Relaxed structures from a DFT study of the reaction Si-O + NH3 → Si-NH2 + H-O of one molecule with one Si-O bond in organosilicate glass (SiCOH) with one methyl group to three Si (modelled as Si30C10O55H30)

They can include metastable forms, forms that only their symmetry keeps from distorting, and reference structures, such as a clean host or a free molecule. Many lattices were held, and may come from another functional. Learned potentials proposed many of the starting structures, and made any amorphous part.

A cell of the film after the gas was taken out (10 C, 30 H, 55 O and 30 Si atoms), relaxed in r2SCAN+rVV10:
125
Lattice="11.9512 -0.0943 0.067 -0.0942 12.1278 0.0674 0.0664 0.0679 11.9111" pbc="T T T"
O 2.656 5.787 0.134
Si 2.806 2.29 0.213
Si 9.592 11.648 0.308
O 3.039 10.556 0.426
O 8.825 3.506 0.625
Si 8.424 5.088 0.645
C 7.907 10.984 0.597
O 3.526 0.983 0.848
O 9.793 5.969 0.843
H 7.943 9.94 0.927
O 0.396 6.754 1.288
H 7.367 11.568 1.348
O 1.889 2.942 1.356
O 11.59 4.19 1.497
Si 2.812 11.721 1.526
O 10.565 11.435 1.609
O 1.212 11.933 1.701
Si 11.097 5.701 1.757
H 6.339 4.824 1.879
C 7.262 5.394 2.032
O 11.582 1.705 2.124
Si 0.507 3.141 2.136
H 6.997 6.453 2.105
Si 11.827 0.124 2.297
H 7.706 5.084 2.985
H 4.637 11.022 3.03
H 4.339 2.499 3.085
H 9.801 8.522 3.071
C 3.557 11.175 3.111
H 5.353 1.06 3.253
O 10.682 5.873 3.311
H 11.529 8.4 3.428
H 3.104 10.21 3.368
H 8.7 10.881 3.365
H 6.049 2.661 3.51
H 10.714 9.949 3.579
C 5.152 2.048 3.666
O 0.879 3.517 3.655
C 10.595 8.881 3.735
H 8.163 0.298 3.891
H 5.555 5.84 3.866
H 3.354 11.864 3.935
O 11.712 11.948 3.949
H 7.085 10.958 4.084
C 8.108 11.348 4.155
H 4.823 7.205 4.71
O 2.749 4.961 4.794
Si 10.604 5.592 4.904
C 5.283 6.221 4.851
Si 1.301 4.277 5.01
O 10.817 1.943 5.172
O 9.66 4.305 5.216
Si 11.443 0.451 5.322
O 0.158 5.37 5.368
H 6.202 6.348 5.432
Si 4.78 2.066 5.467
Si 10.232 8.508 5.494
O 9.978 6.891 5.64
Si 4.119 5.082 5.683
Si 8.775 11 5.84
O 3.334 1.405 5.858
O 4.774 3.619 5.945
O 8.334 2.13 5.951
Si 9.767 2.878 5.98
O 8.943 9.379 6.048
O 0.841 0.626 6.138
O 10.264 11.625 6.085
O 1.425 3.214 6.224
O 5.891 1.232 6.301
H 4.514 8.879 6.447
O 11.523 8.9 6.4
Si 1.936 1.722 6.604
Si 7.394 1.179 6.886
O 7.801 11.754 6.918
H 4.315 10.543 7.021
O 3.716 5.643 7.139
C 4.492 9.51 7.341
O 10.275 3.076 7.498
Si 0.099 9.095 7.845
O 1.714 9.145 7.802
H 5.48 9.465 7.809
O 1.291 5.908 8.144
H 5.89 6.617 8.102
O 2.094 1.642 8.213
H 7.653 6.456 8.25
O 7.461 1.766 8.374
Si 2.877 5.943 8.458
Si 3.176 8.969 8.495
O 11.473 10.315 8.649
C 6.727 6.645 8.805
O 11.519 7.728 8.765
H 5.113 0.432 9.049
Si 10.706 3.598 8.962
O 10.775 5.217 8.967
O 3.31 7.413 8.979
Si 0.048 6.341 9.1
H 6.793 7.654 9.224
H 4.173 1.907 9.259
O 0.237 3.173 9.284
Si 1.116 1.839 9.495
O 6.394 3.911 9.528
O 0.091 0.606 9.605
Si 6.571 2.292 9.638
O 3.205 4.872 9.625
C 5.01 1.335 9.661
O 3.238 9.829 9.873
O 9.646 3.096 10.049
Si 11.651 11.087 10.052
Si 6.548 5.412 10.15
O 0.554 6.347 10.636
H 4.767 1.01 10.675
O 1.994 1.939 10.836
O 0.913 10.563 10.846
O 10.303 10.967 10.927
O 7.452 1.995 10.977
Si 3.776 5.005 11.142
O 7.847 5.535 11.119
O 5.233 5.696 11.102
Si 2.305 9.834 11.192
Si 8.953 2.464 11.364
H 7.401 11.093 11.576
O 3.949 3.499 11.73
O 1.98 8.343 11.706
O 9.77 1.185 11.873
Si 1.439 6.846 11.893

A cell of the film with the gas or its products, at a minimum along the reaction's path (10 C, 33 H, 1 N, 55 O and 30 Si atoms), relaxed in r2SCAN+rVV10:
129
Lattice="12.0529 -0.1665 0.149 -0.1665 11.8521 0.194 0.1479 0.1981 12.4905" pbc="T T T"
O 10.178 0.087 0.235
O 3.865 9.08 0.529
C 8.372 9.428 0.523
H 9.447 9.609 0.551
O 4.217 1.097 0.696
H 2.94 3.923 0.693
Si 2.643 1.503 0.803
Si 8.671 5.351 0.799
H 7.886 10.255 1.044
H 8.157 8.514 1.079
O 6.652 2.001 1.194
O 5.704 7.307 1.151
H 10.206 7.195 1.331
C 2.406 3.239 1.361
H 1.345 3.511 1.355
O 9.303 2.166 1.558
H 2.795 6.31 1.622
Si 10.041 0.737 1.699
Si 5.442 1.074 1.725
O 7.822 4.304 1.716
Si 4.428 8.142 1.733
O 1.896 0.451 1.823
C 9.613 6.472 1.898
Si 7.856 2.728 2.004
O 5.829 11.418 2.155
O 11.463 0.968 2.444
H 2.798 3.385 2.373
C 3.14 7.008 2.389
H 10.299 5.854 2.487
H 8.971 7.018 2.597
H 2.275 7.575 2.749
O 8.945 11.59 2.742
Si 0.694 0.338 2.901
O 4.976 9.054 2.969
O 4.896 1.63 3.16
H 3.536 6.424 3.226
H 11.612 7.593 3.259
Si 5.699 10.406 3.424
O 0.073 10.658 3.384
O 7.67 2.421 3.568
O 7.187 10.103 4
Si 8.557 10.953 4.17
O 1.158 0.975 4.307
C 11.639 7.826 4.325
Si 4.898 0.931 4.632
H 0.58 7.733 4.557
Si 11.32 9.602 4.644
O 9.726 9.957 4.634
O 4.842 11.173 4.58
H 10.904 7.193 4.831
O 8.522 0.344 5.01
Si 7.705 1.752 5.025
H 1.752 3.78 5.009
O 3.569 1.34 5.402
H 6.255 7.763 5.438
O 6.176 1.461 5.479
Si 1.969 1.451 5.627
C 1.505 3.207 5.911
O 8.417 2.831 5.971
H 6.823 6.165 5.951
H 5.093 6.543 5.988
H 0.429 3.315 6.08
O 11.836 9.985 6.136
C 6.093 6.955 6.158
H 2.037 3.659 6.751
O 1.666 0.49 6.897
H 11.994 6.616 7.13
O 9.703 4.626 7.417
Si 8.89 3.228 7.451
Si 11.287 10.104 7.649
H 0.713 5.39 7.765
O 10.425 11.455 7.821
C 0.025 6.227 7.92
Si 6.268 7.563 7.882
O 3.152 10.366 7.937
O 9.866 2.059 8.014
O 10.347 8.838 7.99
O 7.721 8.287 8.063
O 5.116 8.661 8.203
O 8.074 0.112 8.312
H 0.096 2.826 8.32
Si 1.859 11.286 8.259
O 7.586 3.35 8.39
Si 9.631 0.531 8.507
H 3.572 4.569 8.468
O 0.549 10.332 8.454
Si 10.435 5.464 8.627
H 1.654 2.495 8.737
H 0.466 6.899 8.664
O 6.142 6.313 8.926
Si 9.123 8.226 8.861
Si 4.415 9.941 8.877
O 5.418 11.211 8.929
N 0.709 2.592 9.097
H 3.047 6.122 9.142
O 9.484 6.676 9.135
O 2.369 0.222 9.438
C 3.547 5.177 9.378
Si 6.719 11.854 9.625
H 0.692 3.384 9.734
Si 7.136 3.002 9.91
O 10.576 4.436 9.872
O 6.571 1.491 9.988
Si 5.257 5.455 9.989
O 9.914 0.435 10.092
H 2.946 4.643 10.121
O 9.008 9.073 10.233
O 5.973 4.03 10.303
O 3.919 9.547 10.363
H 1.25 8.082 10.723
O 0.194 0.191 10.941
Si 1.794 0.231 10.948
O 8.435 3.155 10.872
O 7.194 10.928 10.853
Si 9.942 3.692 11.155
O 6.666 8.409 11.248
Si 10.889 0.837 11.309
Si 7.86 9.524 11.311
O 5.223 6.249 11.417
O 10.932 2.452 11.479
H 2.451 7.028 11.5
C 1.901 7.97 11.597
Si 3.041 9.413 11.721
O 2.241 1.548 11.771
O 2.177 10.774 11.912
Si 6.375 7.107 12.163
O 7.76 6.286 12.305
O 9.896 4.742 12.375
H 1.258 7.903 12.482

A cell of the film with the gas or its products, at a minimum along the reaction's path (10 C, 33 H, 1 N, 55 O and 30 Si atoms), relaxed in r2SCAN+rVV10:
129
Lattice="12.0529 -0.1665 0.149 -0.1665 11.8521 0.194 0.1479 0.1981 12.4905" pbc="T T T"
O 10.333 0.069 0.294
O 3.783 9.107 0.512
C 8.343 9.469 0.504
H 9.423 9.624 0.528
H 2.813 3.92 0.642
O 4.195 1.144 0.745
Si 2.608 1.498 0.81
Si 8.665 5.353 0.847
H 7.876 10.325 0.996
O 5.625 7.324 1.143
H 8.108 8.582 1.097
O 6.627 2.054 1.244
C 2.31 3.234 1.333
H 1.241 3.471 1.336
H 10.187 7.232 1.291
O 9.286 2.123 1.526
H 2.732 6.329 1.642
Si 10.071 0.73 1.742
Si 4.356 8.172 1.717
O 1.857 0.433 1.811
Si 5.423 1.116 1.77
O 7.874 4.304 1.815
C 9.632 6.506 1.892
Si 7.873 2.718 2.044
O 5.817 11.458 2.167
H 2.709 3.417 2.337
C 3.069 7.049 2.393
O 11.454 1.008 2.541
H 10.352 5.911 2.462
H 9.007 7.05 2.607
H 2.201 7.62 2.735
O 8.967 11.561 2.745
Si 0.695 0.343 2.935
O 4.913 9.096 2.939
O 4.888 1.649 3.217
H 3.465 6.489 3.246
H 11.687 7.579 3.315
Si 5.682 10.416 3.411
O 0.053 10.668 3.403
O 7.732 2.359 3.601
O 7.174 10.058 3.943
Si 8.551 10.888 4.15
O 1.229 0.966 4.314
C 11.702 7.826 4.378
H 0.646 7.766 4.62
O 9.706 9.868 4.599
O 4.867 11.176 4.602
Si 4.919 0.93 4.681
Si 11.315 9.595 4.661
H 10.98 7.179 4.887
O 8.516 0.25 5.021
H 1.816 3.803 5.035
Si 7.748 1.684 5.058
H 6.179 7.765 5.434
O 3.602 1.322 5.481
O 6.211 1.448 5.515
Si 1.995 1.47 5.651
C 1.525 3.22 5.917
H 6.807 6.187 5.938
O 8.512 2.718 6.01
H 0.441 3.321 6.038
H 5.069 6.516 6.026
O 11.784 10.048 6.147
C 6.062 6.957 6.163
H 1.995 3.655 6.801
O 1.636 0.505 6.907
H 12.029 6.501 7.078
O 9.714 4.597 7.421
Si 8.915 3.197 7.488
Si 11.273 10.121 7.674
H 0.719 5.395 7.941
C 0.018 6.236 7.933
Si 6.269 7.58 7.877
O 3.135 10.357 7.907
O 10.419 11.467 7.915
O 7.711 8.335 8.023
O 10.341 8.848 7.995
O 9.867 2.057 8.158
O 5.105 8.661 8.216
Si 1.855 11.286 8.241
O 8.04 0.109 8.317
H 3.578 4.787 8.318
O 7.569 3.336 8.367
O 0.551 10.328 8.457
Si 9.587 0.514 8.585
H 0.158 2.774 8.624
Si 10.425 5.475 8.62
H 0.395 7.007 8.613
Si 9.1 8.236 8.841
H 1.715 2.393 8.946
O 6.201 6.344 8.942
Si 4.39 9.944 8.863
O 5.373 11.23 8.904
N 1.017 3.128 9.045
H 3.141 6.338 9.047
O 9.44 6.681 9.09
C 3.556 5.346 9.259
O 2.382 0.24 9.413
Si 6.671 11.856 9.617
Si 7.089 3.013 9.884
O 10.527 4.479 9.892
H 2.861 4.822 9.92
Si 5.245 5.49 9.949
O 6.542 1.494 9.985
H 0.821 3.208 10.042
O 9.798 0.379 10.185
O 5.901 4.027 10.234
O 8.975 9.073 10.221
O 3.875 9.572 10.349
O 0.177 0.329 10.746
H 1.268 7.962 10.666
O 7.118 10.903 10.834
Si 1.769 0.215 10.911
O 8.369 3.196 10.869
Si 9.882 3.717 11.148
Si 10.846 0.839 11.321
O 6.653 8.382 11.259
Si 7.823 9.519 11.298
O 10.868 2.455 11.427
O 5.211 6.229 11.409
H 2.496 6.977 11.484
C 1.903 7.894 11.556
Si 2.974 9.385 11.687
O 2.241 1.493 11.773
O 2.027 10.704 11.848
Si 6.339 7.092 12.181
O 9.858 4.728 12.401
O 7.713 6.266 12.384
H 1.245 7.813 12.427

A cell of the film after the reaction (10 C, 33 H, 1 N, 55 O and 30 Si atoms), relaxed in r2SCAN+rVV10:
129
Lattice="12.0529 -0.1665 0.149 -0.1665 11.8521 0.194 0.1479 0.1981 12.4905" pbc="T T T"
H 2.714 3.999 0.291
O 4.213 1.351 0.554
O 3.825 8.71 0.583
Si 2.604 1.591 0.71
Si 8.485 5.608 0.847
C 2.238 3.357 1.041
H 1.161 3.554 1.028
H 8.448 9.273 1.039
O 6.743 1.917 1.2
O 5.671 7.105 1.28
Si 10.194 0.971 1.471
O 7.68 4.336 1.459
Si 5.403 1.118 1.607
O 9.353 2.34 1.589
O 2.051 0.623 1.915
Si 7.858 2.828 1.948
Si 4.427 7.963 1.885
O 5.588 11.391 1.932
H 2.643 3.635 2.021
H 2.75 6.185 2.026
H 9.639 7.469 2.02
O 11.581 1.107 2.313
C 8.948 6.667 2.271
O 9.128 11.65 2.35
C 3.199 6.896 2.727
H 8.052 7.111 2.718
Si 0.764 0.497 2.889
H 11.663 7.725 2.929
H 9.417 6.031 3.03
O 5.019 9.027 2.967
O 4.907 1.648 3.07
H 2.4 7.504 3.158
Si 5.714 10.443 3.245
O 0.178 10.799 3.302
H 3.671 6.33 3.537
O 7.677 2.753 3.555
O 7.283 10.239 3.604
Si 8.648 11.091 3.791
C 11.639 7.916 4.004
O 1.126 1.115 4.344
H 0.55 7.781 4.276
H 10.87 7.279 4.45
Si 11.348 9.675 4.432
O 9.777 10.103 4.37
Si 4.955 0.95 4.539
O 4.974 11.199 4.487
O 8.567 0.491 4.611
Si 7.753 1.871 4.903
O 3.611 1.295 5.325
O 6.234 1.521 5.363
H 5.519 7.795 5.419
H 1.845 3.886 5.495
Si 2.029 1.437 5.664
H 5.95 6.126 5.839
O 8.489 2.749 6.033
O 11.824 9.891 5.972
C 1.612 3.127 6.248
C 5.451 7.031 6.2
H 4.39 6.8 6.35
H 0.541 3.195 6.468
H -0.006 6.786 6.833
O 1.758 0.385 6.874
H 2.165 3.369 7.162
O 10.027 4.438 7.426
Si 9.066 3.14 7.484
O 7.779 8.01 7.519
Si 11.265 9.999 7.476
O 10.325 11.311 7.601
H 0.867 5.548 7.751
C 0.116 6.341 7.826
Si 6.211 7.62 7.764
O 10.339 8.737 7.849
O 3.231 10.331 8.042
O 9.94 1.889 8.056
Si 1.862 11.177 8.248
O 8.007 0.098 8.323
O 5.467 8.968 8.281
O 0.524 10.24 8.298
Si 9.608 0.338 8.416
O 7.869 3.435 8.52
H 4.017 4.257 8.457
H 0.495 7.115 8.499
Si 9.025 8.093 8.549
Si 10.582 5.474 8.582
O 6.159 6.453 8.908
O 9.456 6.587 8.938
Si 4.525 10.046 9.005
H 3.155 5.682 9.069
O 5.335 11.447 9.237
C 3.828 4.864 9.349
H 11.472 2.245 9.392
Si 6.937 0.139 9.576
O 2.069 11.918 9.685
O 8.586 8.967 9.828
H 0.914 1.99 9.852
O 10.802 4.659 9.965
Si 5.426 5.497 10.005
Si 7.504 3.164 10.084
H 3.315 4.232 10.082
O 9.85 11.869 10.148
O 6.895 1.654 10.165
N 11.967 1.788 10.152
O 4.022 9.407 10.4
O 6.373 4.248 10.451
H 1.219 8.153 10.596
O 7.291 11.018 10.94
Si 11.186 0.491 10.96
O 8.827 3.334 11.032
H 2.332 6.916 11.216
Si 7.878 9.528 11.189
Si 1.654 11.752 11.247
O 0.079 11.367 11.283
Si 10.207 4.18 11.4
O 5.172 6.395 11.352
C 1.864 7.88 11.439
H 11.88 2.836 11.499
O 6.547 8.652 11.532
Si 3.125 9.187 11.732
O 2.073 1.323 11.788
O 2.442 10.625 12.043
O 11.402 3.4 12.155
O 7.687 6.466 12.205
Si 6.273 7.219 12.215
H 1.22 7.749 12.316
O 10.541 0.792 12.409
O 9.907 5.367 12.445
H 9.681 8.543 12.465
H 9.789 10.302 12.542
C 9.096 9.462 12.556

A cell of the film after the gas was taken out (10 C, 30 H, 55 O and 30 Si atoms), relaxed in r2SCAN+rVV10:
125
Lattice="12.0529 -0.1665 0.149 -0.1665 11.8521 0.194 0.1479 0.1981 12.4905" pbc="T T T"
O 10.366 0.053 0.264
H 2.873 3.954 0.544
O 3.769 9.108 0.546
C 8.31 9.448 0.554
H 9.386 9.626 0.596
O 4.186 1.157 0.703
Si 2.605 1.539 0.758
Si 8.707 5.363 0.779
H 7.818 10.298 1.031
O 5.637 7.329 1.144
H 8.081 8.559 1.146
O 6.612 2.089 1.183
C 2.33 3.294 1.229
H 1.266 3.551 1.182
H 10.226 7.243 1.216
O 9.271 2.12 1.434
Si 10.074 0.746 1.694
Si 5.414 1.153 1.726
O 7.908 4.319 1.743
H 2.766 6.33 1.69
Si 4.377 8.181 1.739
O 1.848 0.522 1.806
C 9.692 6.504 1.819
Si 7.875 2.735 1.97
O 5.815 11.5 2.15
H 2.691 3.49 2.244
H 10.432 5.906 2.361
C 3.115 7.047 2.44
O 11.435 1.071 2.511
H 9.082 7.032 2.559
O 8.971 11.589 2.716
H 2.25 7.609 2.805
Si 0.692 0.456 2.939
O 4.945 9.125 2.941
O 4.879 1.71 3.165
H 11.702 7.718 3.172
H 3.533 6.481 3.279
Si 5.676 10.471 3.405
O 7.738 2.387 3.53
O 0.078 10.784 3.465
O 7.165 10.139 3.962
Si 8.557 10.951 4.139
C 11.702 7.899 4.248
O 1.208 1.157 4.296
H 0.641 7.814 4.489
Si 4.901 1.003 4.633
Si 11.32 9.646 4.648
O 9.712 9.935 4.596
O 4.825 11.243 4.566
H 10.975 7.221 4.707
O 8.54 0.327 4.997
Si 7.745 1.747 5.002
O 3.596 1.443 5.434
O 6.209 1.5 5.454
H 6.272 7.73 5.472
Si 1.992 1.461 5.687
H 1.669 3.902 5.668
O 8.479 2.809 5.949
H 6.87 6.138 5.971
H 5.134 6.487 6.02
C 6.128 6.914 6.187
O 11.778 9.969 6.166
C 1.439 3.078 6.35
H 0.356 3.062 6.516
O 1.712 0.298 6.775
H 11.938 6.639 7.054
H 1.921 3.276 7.313
Si 8.893 3.204 7.448
O 9.692 4.608 7.425
H 0.713 5.425 7.649
Si 11.291 10.08 7.697
C 0.018 6.248 7.837
Si 6.302 7.513 7.914
O 3.172 10.261 7.949
O 10.465 11.448 7.92
O 10.349 8.825 8.05
O 9.843 2.035 8.061
O 7.744 8.254 8.096
O 5.146 8.601 8.25
Si 1.892 11.205 8.219
O 8.07 0.053 8.305
O 7.551 3.315 8.34
H 3.624 4.612 8.394
Si 9.608 0.507 8.55
O 0.579 10.268 8.467
Si 10.464 5.449 8.605
H 0.475 6.926 8.565
Si 9.135 8.19 8.911
Si 4.436 9.883 8.899
O 5.41 11.178 8.926
O 6.187 6.265 8.958
H 3.082 6.128 9.134
O 9.511 6.642 9.165
O 2.387 0.246 9.346
C 3.57 5.168 9.336
Si 6.714 11.818 9.618
O 10.663 4.422 9.838
Si 7.142 2.978 9.876
O 6.593 1.461 9.977
H 2.939 4.598 10.026
Si 5.266 5.415 9.996
O 9.822 0.423 10.155
O 5.973 3.984 10.306
O 9.004 9.023 10.291
O 3.929 9.524 10.389
O 0.199 0.309 10.692
H 1.27 7.981 10.673
O 8.468 3.165 10.795
O 7.171 10.89 10.849
Si 1.794 0.223 10.854
Si 9.973 3.698 11.099
Si 10.886 0.835 11.293
O 6.636 8.383 11.255
Si 7.831 9.494 11.333
O 10.95 2.446 11.43
O 5.215 6.202 11.43
H 2.48 6.981 11.505
C 1.897 7.906 11.568
O 2.246 1.502 11.723
Si 2.988 9.383 11.702
O 2.066 10.722 11.807
Si 6.342 7.09 12.18
O 9.894 4.749 12.318
O 7.736 6.29 12.349
H 1.229 7.831 12.433
